Relaxed surfaces of Tm6Cu2Al (Immm)

Miller indices refer to the conventional cell with roughly a = 9.2 Å, b = 9.6 Å, c = 10.0 Å. A slab's termination, or an adsorbate's site, needn't be the most stable one. Unless it was free, the lattice is the bulk crystal's, which may come from another functional.

A (101) slab with O2H added as an adsorbate (8 Al, 16 Cu, 1 H, 2 O and 48 Tm atoms), relaxed in r2SCAN with the first 37 atoms held:
75
Lattice="8.2808 0 0 2.7662 15.6166 0 0 0 28.7752" pbc="T T F"
Al 8.292 5.912 6.801
Cu 4.629 2.564 7.249
Cu 10.086 10.472 7.268
Tm 7.788 12.078 7.361
Tm 2.344 4.182 7.503
Tm 7.443 2.822 7.97
Tm 2.525 7.702 7.982
Tm 8.233 15.546 8.04
Tm 2.141 0.726 8.091
Tm 5.559 5.605 8.072
Tm 7.548 8.582 8.098
Tm 4.599 10.544 8.056
Tm 2.679 13.394 8.126
Al 7.944 0.333 9.733
Cu 1.352 2.707 9.722
Cu 3.388 5.675 9.716
Tm 8.546 5.691 9.679
Al 5.043 8.06 9.717
Cu 6.91 10.78 9.699
Cu 8.726 13.269 9.712
Tm 5.764 13.478 9.705
Tm 4.39 2.782 9.829
Tm 9.858 10.568 9.855
Tm 7.454 2.808 11.414
Tm 2.587 7.675 11.443
Tm 4.698 10.6 11.419
Tm 8.154 15.442 11.392
Tm 5.514 5.693 11.648
Tm 7.482 8.536 11.643
Tm 2.03 0.714 11.661
Tm 2.741 13.494 11.652
Tm 2.277 4.248 12.131
Tm 7.775 12.07 12.211
Cu 8.344 5.81 12.368
Cu 5.586 13.632 12.359
Al 4.84 2.425 13.118
Al 2.087 10.249 13.157
Cu 6.875 6.842 13.92
Cu 4.167 14.687 13.942
Tm 7.467 0.575 13.975
Tm 4.693 8.432 14.165
Tm 1.428 7.001 14.63
Tm 4.881 11.979 14.638
Tm 6.992 14.82 14.641
Tm 7.783 4.114 14.657
Tm 4.373 5.019 14.809
Tm 9.766 12.854 14.831
Tm 2.196 2.064 14.877
Tm 7.735 9.923 14.93
Tm 5.451 2.125 16.326
Tm 2.625 9.884 16.435
Cu 9.395 15.1 16.474
Cu 8.262 1.635 16.577
Al 1.984 4.645 16.571
Tm 6.737 6.946 16.608
Cu 3.587 6.954 16.567
Tm 4.043 14.715 16.636
Cu 5.595 10.111 16.681
Al 7.137 12.415 16.653
Tm 9.858 12.711 18.069
Tm 2.432 2.159 18.205
Tm 1.437 7.047 18.224
Tm 7.847 3.893 18.261
Tm 4.571 4.876 18.277
Tm 7.831 9.866 18.321
Tm 7.402 15.041 18.374
Tm 4.772 12.124 18.519
Tm 4.671 8.463 18.748
O 3.337 13.798 18.685
Cu 5.37 2.155 19.013
Cu 2.362 10.059 19.019
Tm 7.896 0.255 19.152
H 0.642 2.263 19.504
Al 6.969 6.633 19.463
O 5.941 0.306 19.713

A (100) slab with O added as an adsorbate (4 Al, 8 Cu, 1 O and 24 Tm atoms), relaxed in r2SCAN with the first 18 atoms held:
37
Lattice="9.5645 0 0 0 9.9451 0 0 0 22.6798" pbc="T T F"
Al 4.782 0 6.381
Tm 2.889 2.48 6.359
Tm 6.676 2.48 6.359
Cu 0 3.768 6.419
Cu 0 6.177 6.419
Tm 2.889 7.465 6.359
Tm 6.676 7.465 6.359
Cu 1.481 0 6.544
Cu 8.083 0 6.544
Al 4.782 4.973 6.686
Tm 0 1.735 8.18
Tm 0 8.21 8.18
Tm 1.744 4.973 8.405
Tm 7.82 4.973 8.405
Tm 3.038 0 8.975
Tm 6.526 0 8.975
Tm 4.782 3.238 9.2
Tm 4.782 6.708 9.2
Tm 7.726 2.609 10.935
Al 0.006 4.974 10.924
Tm 7.726 7.34 10.935
Al 0.004 0.002 10.954
Cu 4.826 1.219 11.021
Tm 1.809 2.59 10.962
Cu 6.303 4.974 11.046
Tm 1.809 7.358 10.963
Cu 4.826 8.73 11.02
Cu 3.223 4.974 11.052
Tm 2.997 0.002 12.716
Tm 4.781 3.229 12.768
Tm 4.782 6.721 12.769
Tm 6.718 0.003 12.898
Tm 1.722 4.976 13.394
Tm 7.828 4.974 13.371
Tm 9.473 1.744 13.711
Tm 9.472 8.207 13.711
O 8.44 0.003 14.229

A (100) slab with O added as an adsorbate (4 Al, 8 Cu, 1 O and 24 Tm atoms), relaxed in r2SCAN with the first 18 atoms held:
37
Lattice="9.5645 0 0 0 9.9451 0 0 0 22.6798" pbc="T T F"
Al 4.782 0 6.381
Tm 2.889 2.48 6.359
Tm 6.676 2.48 6.359
Cu 0 3.768 6.419
Cu 0 6.177 6.419
Tm 2.889 7.465 6.359
Tm 6.676 7.465 6.359
Cu 1.481 0 6.544
Cu 8.083 0 6.544
Al 4.782 4.973 6.686
Tm 0 1.735 8.18
Tm 0 8.21 8.18
Tm 1.744 4.973 8.405
Tm 7.82 4.973 8.405
Tm 3.038 0 8.975
Tm 6.526 0 8.975
Tm 4.782 3.238 9.2
Tm 4.782 6.708 9.2
Tm 1.828 2.563 10.934
Al 0.063 4.973 10.929
Cu 3.143 4.973 10.876
Tm 1.828 7.382 10.934
Al 9.535 0 11
Cu 4.786 1.235 11.01
Tm 7.721 2.644 10.974
Tm 7.721 7.301 10.974
Cu 4.786 8.71 11.01
Cu 6.247 4.973 11.131
Tm 6.621 0 12.745
Tm 2.981 0 12.751
Tm 4.735 3.276 12.897
Tm 4.735 6.669 12.897
Tm 1.86 4.973 13.444
Tm 7.964 4.973 13.37
Tm 0.032 1.751 13.64
Tm 0.032 8.194 13.64
O 3.924 4.973 13.898

A (100) slab with O2H added as an adsorbate (4 Al, 8 Cu, 1 H, 2 O and 24 Tm atoms), relaxed in r2SCAN with the first 18 atoms held:
39
Lattice="9.5645 0 0 0 9.9451 0 0 0 22.6798" pbc="T T F"
Al 4.782 0 6.381
Tm 2.889 2.48 6.359
Tm 6.676 2.48 6.359
Cu 0 3.768 6.419
Cu 0 6.177 6.419
Tm 2.889 7.465 6.359
Tm 6.676 7.465 6.359
Cu 1.481 0 6.544
Cu 8.083 0 6.544
Al 4.782 4.973 6.686
Tm 0 1.735 8.18
Tm 0 8.21 8.18
Tm 1.744 4.973 8.405
Tm 7.82 4.973 8.405
Tm 3.038 0 8.975
Tm 6.526 0 8.975
Tm 4.782 3.238 9.2
Tm 4.782 6.708 9.2
Tm 7.731 2.617 10.89
Al 0.014 4.943 10.948
Al 9.554 0.014 11.006
Cu 4.79 1.232 11.014
Tm 1.861 2.608 10.96
Cu 6.24 5 11.024
Tm 1.851 7.296 10.994
Tm 7.715 7.304 10.989
Cu 4.81 8.715 11.049
Cu 3.368 4.952 11.145
Tm 2.968 0.005 12.746
Tm 6.656 0.084 12.762
Tm 4.974 3.203 12.821
Tm 4.855 6.715 12.872
O 7.379 2.55 13.137
Tm 7.852 4.807 13.405
Tm 1.724 4.9 13.411
Tm 9.514 8.28 13.624
Tm 9.422 1.86 13.672
O 0.033 3.899 14.68
H 0.034 3.986 15.643

A (100) slab with O2H added as an adsorbate (4 Al, 8 Cu, 1 H, 2 O and 24 Tm atoms), relaxed in r2SCAN with the first 18 atoms held:
39
Lattice="9.5645 0 0 0 9.9451 0 0 0 22.6798" pbc="T T F"
Tm 0 1.749 6.518
Tm 0 8.196 6.518
Tm 1.736 4.973 6.773
Tm 7.828 4.973 6.773
Tm 2.946 0 7.392
Tm 6.619 0 7.392
Tm 4.782 3.236 7.444
Tm 4.782 6.709 7.444
Al 0 0 9.2
Cu 4.782 1.199 9.2
Tm 1.845 2.591 9.2
Tm 7.72 2.591 9.2
Al 0 4.973 9.2
Cu 3.2 4.973 9.2
Cu 6.364 4.973 9.2
Tm 1.845 7.354 9.2
Tm 7.72 7.354 9.2
Cu 4.782 8.746 9.2
Tm 2.982 0.011 11.113
Tm 4.851 3.17 11.13
Tm 4.791 6.773 11.056
Tm 6.54 9.908 11.238
Tm 1.697 4.935 11.733
Tm 7.841 4.987 11.797
Tm 0.007 8.127 11.896
Tm 9.536 1.757 11.979
O 4.908 3.255 13.531
Al 4.826 5.118 13.459
Cu 1.75 9.852 13.574
Al 4.478 9.662 13.654
Tm 2.933 2.484 13.829
Cu 0.101 3.809 13.762
Cu 9.457 6.226 13.775
Cu 8.835 9.766 13.806
Tm 2.678 7.262 13.884
Tm 6.795 7.66 13.881
Tm 6.643 2.06 14.163
O 6.63 2.262 16.118
H 6.737 2.401 17.055

A (111) slab with O added as an adsorbate (8 Al, 16 Cu, 1 O and 48 Tm atoms), relaxed in r2SCAN with the first 36 atoms held:
73
Lattice="13.2433 0 0 6.3357 11.9444 0 0 0 25.3841" pbc="T T F"
Tm 5.3 4.745 6.683
Cu 6.828 7.035 6.779
Cu 12.235 8.807 6.759
Tm 13.119 2.628 6.915
Tm 11.156 11.408 7.007
Tm 17.832 11.406 7.119
Tm 9.311 8.407 7.235
Tm 14.518 10.491 7.216
Al 10.061 2.18 7.256
Tm 11.968 6.091 7.443
Al 3.459 2.267 7.515
Tm 8.709 4.951 7.549
Tm 17.232 7.992 7.53
Tm 15.338 5.144 7.748
Cu 6.603 9.222 7.822
Tm 7.002 1.981 7.964
Cu 14.281 7.694 8.096
Tm 7.912 11.696 8.117
Cu 12.415 1.05 9.07
Cu 13.203 11.442 9.297
Tm 12.011 9.004 9.425
Tm 6.504 6.813 9.497
Tm 11.374 3.595 9.656
Tm 4.8 3.756 9.849
Tm 9.543 0.59 9.863
Tm 1.495 2.658 9.961
Al 3.452 6.41 10.086
Al 10.068 6.433 10.057
Tm 5.444 10.216 10.117
Tm 15.402 9.118 10.212
Tm 4.259 0.349 10.257
Tm 8.762 9.292 10.48
Tm 13.626 6.088 10.645
Cu 6.914 1.465 10.716
Tm 8.146 3.89 10.853
Cu 7.771 11.782 10.981
Cu 5.758 5.258 11.909
Tm 12.287 1.189 12.055
Cu 13.52 3.632 12.159
Tm 13.153 10.947 12.257
Tm 4.77 7.762 12.435
Tm 2.941 4.742 12.627
Tm 11.383 7.912 12.653
Tm 8.087 6.82 12.752
Al 10.081 10.617 12.797
Al 16.688 10.624 12.764
Tm 5.7 2.423 12.916
Tm 2.402 1.335 13.03
Tm 10.894 4.499 12.986
Tm 9.061 1.502 13.234
Tm 14.777 8.032 13.443
Tm 7.026 10.239 13.402
Cu 13.573 5.603 13.588
Cu 8 4.04 13.801
Tm 5.602 5.326 14.767
Cu 12.465 9.325 14.783
Tm 13.454 3.11 14.908
Cu 6.907 7.8 15.049
Tm 11.417 11.904 15.139
Tm 9.562 9.018 15.342
Al 3.721 2.834 15.373
Tm 11.681 0.139 15.462
Tm 14.822 10.948 15.532
Al 10.407 2.965 15.607
Tm 12.162 6.433 15.663
Tm 17.421 8.734 15.74
Tm 8.894 5.632 15.759
Tm 15.562 5.641 15.86
Tm 7.315 2.465 15.966
Cu 14.343 8.171 16.049
Cu 6.844 9.939 16.092
Tm 1.918 0.341 16.201
O 16.75 10.638 16.284

A (111) slab with O added as an adsorbate (8 Al, 16 Cu, 1 O and 48 Tm atoms), relaxed in r2SCAN with the first 36 atoms held:
73
Lattice="13.2433 0 0 6.3357 11.9444 0 0 0 25.3841" pbc="T T F"
Tm 5.3 4.745 6.683
Cu 6.828 7.035 6.779
Cu 12.235 8.807 6.759
Tm 13.119 2.628 6.915
Tm 11.156 11.408 7.007
Tm 17.832 11.406 7.119
Tm 9.311 8.407 7.235
Tm 14.518 10.491 7.216
Al 10.061 2.18 7.256
Tm 11.968 6.091 7.443
Al 3.459 2.267 7.515
Tm 8.709 4.951 7.549
Tm 17.232 7.992 7.53
Tm 15.338 5.144 7.748
Cu 6.603 9.222 7.822
Tm 7.002 1.981 7.964
Cu 14.281 7.694 8.096
Tm 7.912 11.696 8.117
Cu 12.415 1.05 9.07
Cu 13.203 11.442 9.297
Tm 12.011 9.004 9.425
Tm 6.504 6.813 9.497
Tm 11.374 3.595 9.656
Tm 4.8 3.756 9.849
Tm 9.543 0.59 9.863
Tm 1.495 2.658 9.961
Al 3.452 6.41 10.086
Al 10.068 6.433 10.057
Tm 5.444 10.216 10.117
Tm 15.402 9.118 10.212
Tm 4.259 0.349 10.257
Tm 8.762 9.292 10.48
Tm 13.626 6.088 10.645
Cu 6.914 1.465 10.716
Tm 8.146 3.89 10.853
Cu 7.771 11.782 10.981
Cu 5.742 5.277 11.886
Tm 12.302 1.209 12.034
Cu 13.506 3.646 12.185
Tm 13.143 10.968 12.232
Tm 4.757 7.754 12.411
Tm 2.912 4.743 12.623
Tm 11.387 7.899 12.606
Tm 8.075 6.782 12.771
Al 10.084 10.584 12.842
Al 16.701 10.612 12.84
Tm 5.718 2.478 12.919
Tm 2.402 1.323 13.041
Tm 10.877 4.476 13.05
Tm 9.063 1.504 13.232
Tm 7.038 10.206 13.405
Tm 14.752 8.041 13.457
Cu 13.556 5.6 13.641
Cu 8.077 4.04 13.871
Cu 12.461 9.397 14.683
Tm 5.597 5.35 14.767
Tm 13.418 3.123 14.94
Cu 6.889 7.817 15.026
Tm 11.423 11.933 15.126
Tm 11.719 0.159 15.336
Al 3.714 2.853 15.372
Tm 14.771 10.955 15.444
Tm 9.592 8.956 15.525
Tm 17.461 8.659 15.638
Al 10.318 2.909 15.665
Tm 15.603 5.663 15.847
Tm 12.14 6.685 15.776
Tm 7.274 2.475 16.008
Tm 8.912 5.669 15.974
Cu 14.532 8.255 16.106
Cu 6.714 10.005 16.106
Tm 1.882 0.369 16.208
O 10.233 7.19 16.531

A (111) slab with O2H added as an adsorbate (8 Al, 16 Cu, 1 H, 2 O and 48 Tm atoms), relaxed in r2SCAN with the first 36 atoms held:
75
Lattice="13.2433 0 0 6.3357 11.9444 0 0 0 25.3841" pbc="T T F"
Tm 5.3 4.745 6.683
Cu 6.828 7.035 6.779
Cu 12.235 8.807 6.759
Tm 13.119 2.628 6.915
Tm 11.156 11.408 7.007
Tm 17.832 11.406 7.119
Tm 9.311 8.407 7.235
Tm 14.518 10.491 7.216
Al 10.061 2.18 7.256
Tm 11.968 6.091 7.443
Al 3.459 2.267 7.515
Tm 8.709 4.951 7.549
Tm 17.232 7.992 7.53
Tm 15.338 5.144 7.748
Cu 6.603 9.222 7.822
Tm 7.002 1.981 7.964
Cu 14.281 7.694 8.096
Tm 7.912 11.696 8.117
Cu 12.415 1.05 9.07
Cu 13.203 11.442 9.297
Tm 12.011 9.004 9.425
Tm 6.504 6.813 9.497
Tm 11.374 3.595 9.656
Tm 4.8 3.756 9.849
Tm 9.543 0.59 9.863
Tm 1.495 2.658 9.961
Al 3.452 6.41 10.086
Al 10.068 6.433 10.057
Tm 5.444 10.216 10.117
Tm 15.402 9.118 10.212
Tm 4.259 0.349 10.257
Tm 8.762 9.292 10.48
Tm 13.626 6.088 10.645
Cu 6.914 1.465 10.716
Tm 8.146 3.89 10.853
Cu 7.771 11.782 10.981
Cu 5.727 5.281 11.861
Tm 12.293 1.215 12.066
Cu 13.552 3.62 12.227
Tm 13.14 10.952 12.223
Tm 4.764 7.75 12.39
Tm 2.93 4.748 12.626
Tm 11.363 7.926 12.668
Tm 8.083 6.795 12.76
Al 10.07 10.642 12.83
Tm 5.721 2.466 12.904
Al 16.735 10.607 12.857
Tm 2.403 1.371 13.018
Tm 10.911 4.509 13.04
Tm 9.038 1.477 13.222
Tm 14.764 8.035 13.441
Tm 7.012 10.231 13.38
Cu 13.565 5.607 13.593
Cu 8.108 4.009 13.906
Tm 5.627 5.352 14.72
Cu 12.524 9.359 14.736
Tm 13.432 3.125 15.131
Cu 6.951 7.78 15.057
Tm 11.455 11.902 15.159
Al 3.75 2.835 15.365
Tm 9.545 9.081 15.406
Tm 14.792 10.971 15.436
Tm 11.808 0.245 15.485
Al 10.209 2.96 15.539
Tm 17.453 8.649 15.606
Tm 12.275 6.624 15.684
Tm 8.93 5.688 15.807
Tm 15.635 5.667 15.864
Tm 7.24 2.481 16
Cu 6.666 9.923 16.036
Cu 14.558 8.264 16.116
Tm 1.865 0.354 16.207
O 13.318 1.411 16.375
O 10.009 10.951 16.679
H 10.458 10.757 17.513

A (111) slab with O2H added as an adsorbate (8 Al, 16 Cu, 1 H, 2 O and 48 Tm atoms), relaxed in r2SCAN with the first 36 atoms held:
75
Lattice="13.2433 0 0 6.3357 11.9444 0 0 0 25.3841" pbc="T T F"
Tm 5.3 4.745 6.683
Cu 6.828 7.035 6.779
Cu 12.235 8.807 6.759
Tm 13.119 2.628 6.915
Tm 11.156 11.408 7.007
Tm 17.832 11.406 7.119
Tm 9.311 8.407 7.235
Tm 14.518 10.491 7.216
Al 10.061 2.18 7.256
Tm 11.968 6.091 7.443
Al 3.459 2.267 7.515
Tm 8.709 4.951 7.549
Tm 17.232 7.992 7.53
Tm 15.338 5.144 7.748
Cu 6.603 9.222 7.822
Tm 7.002 1.981 7.964
Cu 14.281 7.694 8.096
Tm 7.912 11.696 8.117
Cu 12.415 1.05 9.07
Cu 13.203 11.442 9.297
Tm 12.011 9.004 9.425
Tm 6.504 6.813 9.497
Tm 11.374 3.595 9.656
Tm 4.8 3.756 9.849
Tm 9.543 0.59 9.863
Tm 1.495 2.658 9.961
Al 3.452 6.41 10.086
Al 10.068 6.433 10.057
Tm 5.444 10.216 10.117
Tm 15.402 9.118 10.212
Tm 4.259 0.349 10.257
Tm 8.762 9.292 10.48
Tm 13.626 6.088 10.645
Cu 6.914 1.465 10.716
Tm 8.146 3.89 10.853
Cu 7.771 11.782 10.981
Cu 5.722 5.275 11.862
Tm 12.308 1.216 12.055
Cu 13.543 3.628 12.181
Tm 13.147 10.952 12.233
Tm 4.772 7.748 12.392
Tm 2.934 4.741 12.619
Tm 8.079 6.789 12.748
Tm 11.356 7.921 12.707
Al 10.085 10.65 12.837
Al 16.739 10.608 12.845
Tm 5.716 2.443 12.927
Tm 2.396 1.353 13.02
Tm 10.921 4.504 13.014
Tm 9.064 1.478 13.231
Tm 14.777 8.032 13.442
Tm 7.027 10.225 13.378
Cu 13.569 5.61 13.569
Cu 8.115 4.007 13.891
Tm 5.637 5.336 14.72
Cu 12.556 9.338 14.736
Tm 13.48 3.124 14.996
Cu 6.956 7.792 15.049
Tm 11.455 11.874 15.271
Tm 11.778 0.188 15.379
Al 3.729 2.836 15.354
Tm 14.844 10.947 15.43
Tm 9.565 9.167 15.512
Al 10.269 2.982 15.562
Tm 17.469 8.629 15.623
Tm 12.308 6.546 15.677
Tm 8.95 5.691 15.77
Tm 15.635 5.635 15.876
Tm 7.314 2.498 16.01
Cu 6.648 9.94 16.034
Cu 14.573 8.23 16.11
Tm 1.946 0.303 16.204
O 9.948 11.007 16.478
O 13.248 1.469 16.607
H 12.886 1.802 17.439

A (132) slab (8 Al, 16 Cu and 48 Tm atoms), relaxed in r2SCAN+rVV10:
72
Lattice="8.24 0 0 -4.0736 20.3329 0 0 0 24.7569" pbc="T T F"
Tm -0.832 15.679 7.866
Tm 4.378 17.805 8.027
Cu 4.851 3.855 8.149
Tm -0.748 4.448 8.132
Tm 0.312 1.067 8.206
Tm 4.282 6.602 8.318
Al -1.449 19.576 8.446
Tm 2.26 11.252 8.459
Tm -0.646 7.993 8.64
Tm 5.455 12.749 8.726
Cu 1.491 6.203 8.776
Cu 0.149 13.019 8.76
Al 4.956 9.629 8.871
Tm 5.14 1.222 9.127
Tm 2.333 14.811 9.053
Tm 1.126 18.094 9.123
Cu -3.067 15.406 9.29
Tm 2.348 3.584 9.352
Tm 2.28 8.567 10.277
Tm -0.575 10.825 10.497
Cu 3.587 16.924 10.505
Tm 5.367 4.305 10.85
Tm -1.816 17.47 10.76
Al -0.172 2.474 10.947
Cu 3.172 5.883 10.857
Tm -0.633 14.27 10.92
Tm 3.55 19.63 10.926
Tm 2.509 0.613 11.148
Al 1.834 12.585 11.121
Tm 0.239 5.676 11.162
Tm 5.496 7.728 11.422
Cu 0.668 19.369 11.368
Tm 4.353 11.028 11.456
Cu 0.029 8.324 11.677
Tm 4.277 14.432 11.846
Tm 1.403 16.626 12.142
Tm 5.51 1.456 12.615
Tm 2.636 3.649 12.911
Cu -1.356 9.758 13.08
Tm 2.559 7.053 13.301
Tm 1.416 10.354 13.335
Cu 2.172 19.046 13.389
Al 5.079 5.497 13.635
Tm -1.566 12.406 13.595
Tm 4.403 17.469 13.609
Tm -0.695 3.812 13.837
Al -1.155 15.608 13.81
Tm -0.711 18.785 13.831
Cu 3.741 12.198 13.9
Tm 1.546 13.777 13.907
Tm 0.489 0.612 13.997
Cu 3.326 1.157 14.252
Tm -0.753 7.257 14.26
Tm 4.633 9.515 14.48
Tm 4.565 14.497 15.405
Cu 1.74 2.676 15.467
Tm 1.772 16.859 15.63
Tm 1.713 20.32 15.634
Tm 4.579 3.271 15.704
Al 1.957 8.452 15.886
Cu 6.764 5.063 15.997
Tm 1.458 5.333 16.03
Cu 5.422 11.878 15.981
Tm -0.681 10.088 16.117
Tm 4.653 6.829 16.298
Al 4.288 18.839 16.311
Tm 2.631 11.479 16.438
Tm -0.58 13.634 16.625
Cu 2.061 14.226 16.608
Tm -1.64 17.015 16.551
Tm 2.535 0.276 16.73
Tm 7.745 2.403 16.89

A (111) slab (8 Al, 16 Cu and 48 Tm atoms), relaxed in r2SCAN+rVV10:
72
Lattice="13.1821 0 0 6.3147 11.8822 0 0 0 25.3008" pbc="T T F"
Tm 5.273 4.715 7.902
Cu 6.794 6.998 8.002
Cu 12.208 8.746 7.994
Tm 13.063 2.599 8.136
Tm 11.117 11.336 8.223
Tm 17.768 11.34 8.348
Tm 14.471 10.447 8.433
Al 10 2.156 8.467
Tm 9.274 8.358 8.452
Al 3.446 2.249 8.734
Tm 11.911 6.042 8.66
Tm 8.661 4.921 8.769
Tm 17.153 7.948 8.752
Tm 15.261 5.113 8.96
Cu 6.584 9.166 9.057
Tm 6.958 1.964 9.184
Cu 14.217 7.65 9.321
Tm 7.892 11.627 9.325
Cu 12.386 1.022 10.316
Cu 13.149 11.368 10.516
Tm 6.471 6.766 10.718
Tm 11.946 8.952 10.65
Tm 11.322 3.561 10.87
Tm 9.496 0.584 11.083
Tm 4.777 3.734 11.068
Tm 1.492 2.647 11.177
Al 3.421 6.375 11.296
Al 10.02 6.392 11.269
Tm 5.41 10.147 11.34
Tm 15.323 9.073 11.428
Tm 4.231 0.339 11.467
Tm 8.712 9.242 11.688
Cu 6.874 1.449 11.929
Tm 13.552 6.049 11.853
Tm 8.11 3.859 12.054
Cu 7.706 11.731 12.17
Cu 5.753 5.201 13.131
Tm 12.215 1.191 13.247
Cu 13.452 3.601 13.372
Tm 13.088 10.883 13.448
Tm 4.746 7.69 13.613
Tm 2.913 4.71 13.833
Tm 11.318 7.859 13.873
Tm 8.048 6.785 13.961
Al 16.621 10.54 14.032
Al 10.037 10.557 14.005
Tm 5.652 2.402 14.124
Tm 2.367 1.316 14.232
Tm 10.83 4.466 14.218
Tm 9.004 1.489 14.431
Tm 6.987 10.165 14.583
Tm 14.695 7.98 14.65
Cu 13.491 5.564 14.785
Cu 7.939 4.028 14.984
Tm 5.566 5.304 15.975
Cu 12.423 9.281 15.979
Tm 13.368 3.085 16.117
Cu 6.875 7.765 16.244
Tm 11.38 11.819 16.341
Tm 11.665 0.129 16.532
Tm 9.488 8.984 16.549
Al 3.697 2.801 16.567
Tm 14.73 10.889 16.641
Al 10.326 2.893 16.834
Tm 17.366 8.573 16.849
Tm 12.169 6.485 16.868
Tm 8.872 5.591 16.952
Tm 15.523 5.596 17.078
Tm 7.263 2.451 17.165
Cu 14.432 8.186 17.307
Cu 6.665 9.934 17.299
Tm 1.87 0.335 17.399

A (310) slab (8 Al, 16 Cu and 48 Tm atoms), relaxed in r2SCAN+rVV10:
72
Lattice="9.8904 0 0 -4.9452 14.9832 0 0 0 26.8873" pbc="T T F"
Cu 5.002 0.624 7.954
Tm 4.949 7.714 8.337
Tm 2.717 2.736 8.422
Tm 7.19 2.744 8.428
Cu 0.008 1.646 8.498
Tm -1.719 9.904 8.834
Tm 1.719 9.905 8.834
Al 0.01 4.135 9.103
Tm -0.002 12.946 9.194
Al 4.948 4.737 9.26
Tm -3.069 14.539 9.346
Tm 3.056 14.544 9.333
Tm 4.945 11.306 9.374
Tm 2.107 6.321 9.556
Tm 7.789 6.317 9.558
Cu 0.002 8.066 10.105
Cu 3.684 8.989 10.332
Cu 6.207 8.99 10.335
Tm 4.944 1.031 10.427
Cu 0 10.696 11.032
Tm -0.001 1.906 11.118
Tm -2.378 11.958 11.487
Tm 2.377 11.962 11.485
Tm 3.112 3.68 11.653
Tm 6.776 3.678 11.655
Tm 4.947 6.76 11.744
Al 4.945 13.664 11.946
Tm 0.002 5.395 12.061
Tm -1.744 8.581 12.18
Tm 1.745 8.582 12.181
Al -0.002 13.532 12.195
Tm 2.602 0.354 12.688
Tm 7.286 0.353 12.685
Tm 4.944 10.069 12.787
Cu 4.945 1.863 13.156
Cu 1.194 3.142 13.444
Cu 8.696 3.143 13.444
Cu 4.946 4.422 13.731
Tm 0.001 11.199 14.1
Tm 2.605 5.932 14.202
Tm 7.288 5.931 14.2
Al 4.947 7.737 14.693
Tm -3.202 12.687 14.707
Tm 3.2 12.686 14.706
Tm -0.002 0.89 14.827
Al 0.001 7.604 14.941
Tm -0.001 14.509 15.143
Tm 3.114 2.607 15.232
Tm 6.779 2.605 15.235
Tm -2.567 9.31 15.4
Tm 2.568 9.306 15.402
Tm 0.001 4.379 15.769
Cu 4.945 10.573 15.855
Tm 4.947 5.254 16.461
Cu -1.262 12.278 16.553
Cu 1.261 12.279 16.555
Cu 4.944 13.203 16.782
Tm 2.838 14.947 17.332
Tm -2.844 14.952 17.329
Tm -1.876 6.73 17.541
Tm 0 9.962 17.513
Al 4.943 1.548 17.627
Tm 1.889 6.724 17.555
Tm 4.947 8.322 17.693
Al -0.01 2.15 17.785
Tm -3.226 11.365 18.053
Tm 3.226 11.363 18.054
Cu -0.008 4.639 18.389
Tm 2.701 3.541 18.46
Tm 7.173 3.549 18.465
Tm -0.004 13.554 18.551
Cu 4.888 5.661 18.934

A (310) slab (8 Al, 16 Cu and 48 Tm atoms), relaxed in r2SCAN+rVV10 with the first 28 atoms held:
72
Lattice="9.8904 0 0 -4.9452 14.9832 0 0 0 26.4246" pbc="T T F"
Tm -2.368 11.839 11.434
Tm 2.368 11.839 11.434
Tm 3.214 3.686 11.744
Tm 6.677 3.686 11.744
Tm 4.945 6.798 11.922
Al 0 13.594 11.995
Al 4.945 13.594 11.995
Tm 0 5.407 12.068
Tm -1.731 8.52 12.247
Tm 1.731 8.52 12.247
Tm 2.578 0.366 12.556
Tm 7.313 0.366 12.556
Cu 4.945 1.672 12.974
Tm 4.945 10.11 12.981
Cu 1.194 3.143 13.444
Cu 8.696 3.143 13.444
Cu 4.945 4.613 13.914
Tm 0 11.158 13.906
Tm 2.578 5.919 14.331
Tm 7.313 5.919 14.331
Tm -3.214 12.749 14.641
Tm 3.214 12.749 14.641
Tm 0 0.878 14.819
Al 0 7.674 14.892
Al 4.945 7.674 14.892
Tm 0 14.47 14.965
Tm 3.214 2.599 15.143
Tm 6.677 2.599 15.143
Cu 3.769 0.35 7.758
Cu 6.122 0.35 7.758
Tm 4.945 7.676 8.391
Cu 0 1.642 8.457
Tm 2.556 2.832 8.495
Tm 7.335 2.832 8.495
Tm -1.743 9.745 8.815
Tm 1.743 9.745 8.815
Al 0 4.26 9.074
Tm 0 12.84 9.055
Al 4.945 4.692 9.311
Tm -3.186 14.443 9.349
Tm 3.186 14.443 9.349
Tm 4.945 11.219 9.374
Tm 2.193 6.291 9.65
Tm 7.697 6.291 9.65
Tm 4.945 1.021 10.119
Cu 0 7.93 10.142
Cu 3.691 8.963 10.437
Cu 6.199 8.963 10.437
Cu 0 10.565 10.921
Tm 0 2.002 11.089
Tm -2.576 9.367 15.439
Tm 2.576 9.367 15.439
Tm 0 4.291 15.772
Cu 4.945 10.658 15.921
Cu -1.249 12.281 16.439
Cu 1.249 12.281 16.439
Tm 4.945 5.246 16.693
Cu 4.945 13.337 16.748
Tm 2.177 0.002 17.251
Tm 7.713 0.002 17.251
Tm -1.759 6.798 17.54
Tm 1.759 6.798 17.54
Tm 0 10.016 17.516
Al 4.945 1.597 17.583
Al 0 2.038 17.785
Tm 4.945 8.488 17.773
Tm -3.207 11.499 18.048
Tm 3.207 11.499 18.048
Tm 2.538 3.441 18.359
Tm 7.352 3.441 18.359
Cu 0 4.655 18.414
Tm 0 13.58 18.467
